Relaxed surfaces of PdGa (P213)

Miller indices refer to the conventional cell with roughly a = 4.9 Å. A slab's termination, or an adsorbate's site, needn't be the most stable one. Unless it was free, the lattice is the bulk crystal's, which may come from another functional.

A (100) slab (8 Ga and 8 Pd atoms), relaxed in r2SCAN:
16
Lattice="4.9048 0 0 0 4.9048 0 0 0 22.6976" pbc="T T F"
Ga 4.132 1.842 7.342
Pd 3.257 4.246 7.363
Ga 0.827 4.174 7.989
Pd 1.703 1.743 8.168
Pd 4.194 0.72 9.675
Ga 3.161 3.215 9.722
Ga 1.677 0.763 10.556
Pd 0.667 3.172 10.606
Ga 4.13 1.689 12.142
Pd 3.119 4.185 12.092
Pd 1.742 1.732 13.022
Ga 0.708 4.142 12.976
Pd 4.156 0.709 14.53
Ga 3.279 3.183 14.708
Pd 0.805 3.112 15.335
Ga 1.679 0.61 15.355

A (100) slab with C added as an adsorbate (1 C, 16 Ga and 16 Pd atoms), relaxed in r2SCAN with the first 20 atoms held:
33
Lattice="4.9048 4.9048 0 -4.9048 4.9048 0 0 0 22.6976" pbc="T T F"
Ga -0.773 1.842 6.092
Pd -1.647 4.246 6.113
Pd 3.257 4.246 6.113
Ga -0.773 6.747 6.092
Ga -4.078 4.174 6.739
Ga 0.827 4.174 6.739
Pd 1.703 1.743 6.918
Pd 1.703 6.648 6.918
Pd -0.711 0.72 8.425
Pd -0.711 5.625 8.425
Ga -1.744 3.215 8.472
Ga 3.161 3.215 8.472
Ga -3.227 5.668 9.306
Ga 1.677 5.668 9.306
Pd 0.667 3.172 9.356
Pd 0.667 8.077 9.356
Pd -1.786 4.185 10.842
Pd 3.119 4.185 10.842
Ga -0.775 1.689 10.892
Ga -0.775 6.594 10.892
Ga 0.704 4.166 11.704
Pd -3.214 6.59 11.849
Pd 1.738 6.653 11.763
Ga 0.729 9.051 11.755
Pd -0.753 0.786 13.28
Pd -0.749 5.608 13.274
Ga 3.329 3.395 13.405
Ga -1.686 3.235 13.514
C -2.512 6.72 13.981
Pd 0.737 3.173 14.071
Ga 1.664 5.523 14.145
Pd 0.794 7.905 14.132
Ga -3.529 5.27 14.695

A (100) slab with C added as an adsorbate (1 C, 16 Ga and 16 Pd atoms), relaxed in r2SCAN with the first 20 atoms held:
33
Lattice="4.9048 4.9048 0 -4.9048 4.9048 0 0 0 22.6976" pbc="T T F"
Ga -0.773 1.842 6.092
Pd -1.647 4.246 6.113
Pd 3.257 4.246 6.113
Ga -0.773 6.747 6.092
Ga -4.078 4.174 6.739
Ga 0.827 4.174 6.739
Pd 1.703 1.743 6.918
Pd 1.703 6.648 6.918
Pd -0.711 0.72 8.425
Pd -0.711 5.625 8.425
Ga -1.744 3.215 8.472
Ga 3.161 3.215 8.472
Ga -3.227 5.668 9.306
Ga 1.677 5.668 9.306
Pd 0.667 3.172 9.356
Pd 0.667 8.077 9.356
Pd -1.786 4.185 10.842
Pd 3.119 4.185 10.842
Ga -0.775 1.689 10.892
Ga -0.775 6.594 10.892
Ga -4.193 4.224 11.7
Ga 0.727 4.175 11.713
Pd 1.743 1.762 11.822
Pd 1.702 6.658 11.758
Pd -0.805 5.614 13.298
Pd 4.078 5.584 13.273
Ga -1.597 3.015 13.411
Ga -1.691 8.082 13.513
Pd 0.752 8.174 14.05
Pd 0.77 3.392 14.163
Ga 1.626 5.72 14.182
C -2.346 4.559 14.292
Ga -3.615 5.962 14.554

A (100) slab (16 Ga and 16 Pd atoms), relaxed in r2SCAN with the first 20 atoms held:
32
Lattice="4.9048 4.9048 0 -4.9048 4.9048 0 0 0 22.6976" pbc="T T F"
Ga -0.773 1.842 6.092
Pd -1.647 4.246 6.113
Pd 3.257 4.246 6.113
Ga -0.773 6.747 6.092
Ga -4.078 4.174 6.739
Ga 0.827 4.174 6.739
Pd 1.703 1.743 6.918
Pd 1.703 6.648 6.918
Pd -0.711 0.72 8.425
Pd -0.711 5.625 8.425
Ga -1.744 3.215 8.472
Ga 3.161 3.215 8.472
Ga -3.227 5.668 9.306
Ga 1.677 5.668 9.306
Pd 0.667 3.172 9.356
Pd 0.667 8.077 9.356
Pd -1.786 4.185 10.842
Pd 3.119 4.185 10.842
Ga -0.775 1.689 10.892
Ga -0.775 6.594 10.892
Ga 0.71 4.147 11.723
Ga 0.71 9.052 11.723
Pd -3.163 6.641 11.773
Pd 1.741 6.642 11.772
Pd -0.755 5.614 13.279
Pd 4.149 5.616 13.279
Ga -1.632 3.184 13.452
Ga -1.632 8.089 13.45
Pd 0.799 3.114 14.081
Ga -3.236 5.519 14.111
Ga 1.67 5.519 14.109
Pd 0.799 8.018 14.081

A (100) slab with CH3 added as an adsorbate (1 C, 16 Ga, 3 H and 16 Pd atoms), relaxed in r2SCAN with the first 20 atoms held:
36
Lattice="4.9048 4.9048 0 -4.9048 4.9048 0 0 0 22.6976" pbc="T T F"
Ga -0.773 1.842 6.092
Pd -1.647 4.246 6.113
Pd 3.257 4.246 6.113
Ga -0.773 6.747 6.092
Ga -4.078 4.174 6.739
Ga 0.827 4.174 6.739
Pd 1.703 1.743 6.918
Pd 1.703 6.648 6.918
Pd -0.711 0.72 8.425
Pd -0.711 5.625 8.425
Ga -1.744 3.215 8.472
Ga 3.161 3.215 8.472
Ga -3.227 5.668 9.306
Ga 1.677 5.668 9.306
Pd 0.667 3.172 9.356
Pd 0.667 8.077 9.356
Pd -1.786 4.185 10.842
Pd 3.119 4.185 10.842
Ga -0.775 1.689 10.892
Ga -0.775 6.594 10.892
Ga 0.717 4.132 11.707
Pd 1.743 6.639 11.748
Ga 0.723 9.06 11.747
Pd -3.164 6.613 11.877
Pd -0.76 5.605 13.221
Pd 4.146 5.609 13.262
Ga -1.684 3.208 13.434
Ga -1.674 8.096 13.454
Pd 0.75 8.001 14.049
Pd 0.727 3.191 14.064
Ga 1.662 5.538 14.092
Ga -3.325 5.582 14.362
C -2.914 5.73 16.306
H -1.833 5.782 16.436
H 1.53 1.724 16.72
H -3.305 4.855 16.827

A (100) slab with CH3 added as an adsorbate (1 C, 16 Ga, 3 H and 16 Pd atoms), relaxed in r2SCAN with the first 20 atoms held:
36
Lattice="4.9048 4.9048 0 -4.9048 4.9048 0 0 0 22.6976" pbc="T T F"
Ga -0.773 1.842 6.092
Pd -1.647 4.246 6.113
Pd 3.257 4.246 6.113
Ga -0.773 6.747 6.092
Ga -4.078 4.174 6.739
Ga 0.827 4.174 6.739
Pd 1.703 1.743 6.918
Pd 1.703 6.648 6.918
Pd -0.711 0.72 8.425
Pd -0.711 5.625 8.425
Ga -1.744 3.215 8.472
Ga 3.161 3.215 8.472
Ga -3.227 5.668 9.306
Ga 1.677 5.668 9.306
Pd 0.667 3.172 9.356
Pd 0.667 8.077 9.356
Pd -1.786 4.185 10.842
Pd 3.119 4.185 10.842
Ga -0.775 1.689 10.892
Ga -0.775 6.594 10.892
Ga 0.725 4.152 11.729
Ga 0.703 9.012 11.739
Pd -3.154 6.634 11.772
Pd 1.735 6.661 11.796
Pd -0.747 5.588 13.278
Pd 4.155 5.623 13.252
Ga -1.627 3.161 13.509
Ga -1.592 8.089 13.464
Pd 0.831 3.093 14.085
Ga -3.233 5.473 14.061
Ga 1.691 5.515 14.143
Pd 0.836 7.947 14.252
C 0.602 8.007 16.354
H 0.021 7.132 16.635
H 0.067 8.92 16.603
H 1.58 7.989 16.831
